Relaxed point defects in Ta3N5 (Cmcm)

Each is one defect in a periodic cell, named by the atoms that it adds and removes. Nearby atoms may have rearranged, and its site needn't be the most stable one. Unless it was free, the lattice is the bulk crystal's, which may come from another functional.

One Ta vacancy (N50Ta29, net moment 1 μB), relaxed in r2SCAN:
79
Lattice="0 -10.2603 0 0 0 10.2961 -9.6818 15.3905 0" pbc="T T T"
Ta -3.901 -1.375 0.612
Ta -5.793 3.786 0.619
Ta -7.773 8.905 0.595
Ta -9.653 14.074 0.604
N -0.01 -7.059 0.722
Ta -1.939 -6.517 0.682
N -1.92 -1.953 0.722
N -5.825 8.283 0.741
N -7.731 3.18 0.755
N -3.89 3.158 0.79
N -0.045 -9.749 1.096
N -1.961 -4.625 1.237
N -3.892 0.48 1.219
N -5.836 5.618 1.22
N -7.736 10.762 1.223
Ta -1.954 -3.052 2.545
N -3.88 -2.41 2.536
N -1.963 2.705 2.538
N -9.678 13.045 2.549
Ta -7.716 2.019 2.585
Ta -3.867 1.988 2.611
N -5.795 2.684 2.608
Ta -9.652 7.136 2.634
Ta -5.829 7.161 2.567
N -7.745 7.84 2.559
N -9.523 5.551 3.695
N -1.914 -4.575 3.883
N -3.83 0.46 3.928
N -5.752 5.612 3.904
N -7.783 10.768 3.934
N -0.055 -7.024 4.283
Ta -9.679 14.1 4.348
Ta -1.902 -6.379 4.388
N -1.964 -2.003 4.38
N -7.736 3.219 4.399
N -5.822 8.277 4.359
Ta -3.905 -1.383 4.53
N -3.806 3.085 4.486
Ta -5.797 3.805 4.518
Ta -7.83 8.821 4.593
Ta -7.849 11.649 5.716
Ta -1.941 -3.698 5.779
Ta -4.071 1.365 5.8
Ta -5.854 6.549 5.78
N -3.866 -3.166 5.908
N -5.882 1.881 5.903
N -7.696 7.212 5.913
N -0.029 -2.97 5.958
N -0.831 -0.056 6.02
N -1.913 -5.672 6.271
N -1.546 0.79 6.313
N -4.021 -0.513 6.368
N -5.841 4.638 6.352
N -7.902 9.826 6.383
N -3.792 2.428 7.558
Ta -7.83 8.231 7.627
N -1.967 -2.718 7.741
Ta -3.912 -2.027 7.717
N -7.716 2.503 7.738
Ta -5.8 3.155 7.728
N -5.794 7.514 7.741
Ta -1.903 -6.963 7.831
N -0.062 -7.581 7.854
Ta -9.675 13.274 7.894
N -9.678 14.929 8.936
N -1.992 -5.562 9.104
N -3.839 -0.482 9.066
N -5.769 4.652 9.072
N -7.654 9.799 9.075
N -5.757 1.979 9.496
N -7.765 7.102 9.503
N -9.666 12.195 9.519
Ta -0.019 -8.837 9.592
N -3.892 -3.15 9.568
N -1.977 2.018 9.57
Ta -1.998 -3.713 9.732
Ta -3.848 1.351 9.705
Ta -5.849 6.525 9.664
Ta -7.663 11.612 9.675
